Relaxed point defects in ScWN3 (R3c)

Each is one defect in a periodic cell, named by the atoms that it adds and removes. Nearby atoms may have rearranged, and its site needn't be the most stable one. Unless it was free, the lattice is the bulk crystal's, which may come from another functional.

One interstitial Mg atom (MgN48Sc16W16), relaxed in r2SCAN with the lattice free:
81
Lattice="5.3111 9.1991 -0.0002 5.3111 -9.1991 0.0001 -0.0001 6.1326 -9.6099" pbc="T T T"
Sc 7.989 1.572 -9.587
Sc 0.022 6.092 -9.587
Sc 7.921 10.731 -9.587
Mg 5.311 12.264 -9.49
W 5.287 3.052 -8.833
W 2.656 7.692 -8.833
W 7.989 7.651 -8.833
N 6.323 -1.795 -7.98
N 3.251 0.02 -7.98
N 6.359 1.773 -7.98
N 3.626 2.825 -8.015
N 8.943 2.867 -7.973
N 0.668 4.618 -7.973
N 5.889 4.631 -8.013
N 9.016 6.326 -8.015
N 3.722 6.381 -8.013
N 6.321 7.383 -8.013
N 3.289 9.244 -8.015
N 6.322 10.909 -7.973
Sc 5.311 -0.001 -7.161
Sc 2.72 4.638 -7.231
Sc 7.9 4.635 -7.231
Sc 5.312 9.122 -7.231
W 5.311 12.264 -7.013
W 5.369 -3.079 -6.456
W 2.616 1.488 -6.456
W 7.947 1.588 -6.456
W 5.311 6.132 -6.449
N 1.831 3.093 -5.716
N 9.682 4.638 -5.716
N 4.419 10.664 -5.716
N 4.713 -1.523 -5.624
N 6.928 0.242 -5.624
N 4.291 1.278 -5.624
N 7.338 3.104 -5.577
N 4.251 4.815 -5.632
N 1.675 5.89 -5.577
N 6.981 5.872 -5.632
N 4.7 7.708 -5.632
N 6.919 9.401 -5.577
Sc 2.695 -1.563 -4.808
Sc 7.971 -1.486 -4.808
Sc 5.266 3.045 -4.808
Sc 5.311 -6.134 -4.403
W 5.311 -0.001 -4.051
W 2.634 4.634 -4.046
W 7.947 4.562 -4.046
W 5.352 9.199 -4.046
N 3.321 -3.055 -3.303
N 8.95 -0.197 -3.303
N 3.661 3.249 -3.303
N 6.366 -1.312 -3.227
N 3.648 -0.259 -3.227
N 5.918 1.568 -3.227
N 6.301 4.34 -3.246
N 3.264 6.17 -3.246
N 6.367 7.885 -3.246
N 6.344 -4.807 -3.098
N 0.632 1.507 -3.098
N 8.956 3.297 -3.098
Sc 5.311 6.132 -2.582
Sc 5.311 -3.05 -2.371
Sc 2.67 1.523 -2.371
Sc 7.951 1.524 -2.371
W 2.68 -1.534 -1.659
W 7.954 -1.513 -1.66
W 5.298 3.044 -1.66
W 5.311 -6.134 -1.527
N 4.582 4.598 -1.001
N 7.003 6.268 -1.001
N 4.346 7.53 -1.001
N 6.942 -2.837 -0.802
N 4.336 -1.777 -0.817
N 2.039 0.005 -0.802
N 7.337 0.043 -0.817
N 4.26 1.732 -0.817
N 6.951 2.829 -0.802
N 4.684 -4.564 -0.743
N 9.576 1.738 -0.743
N 1.672 2.823 -0.743
Sc 5.311 -0.001 -0.001
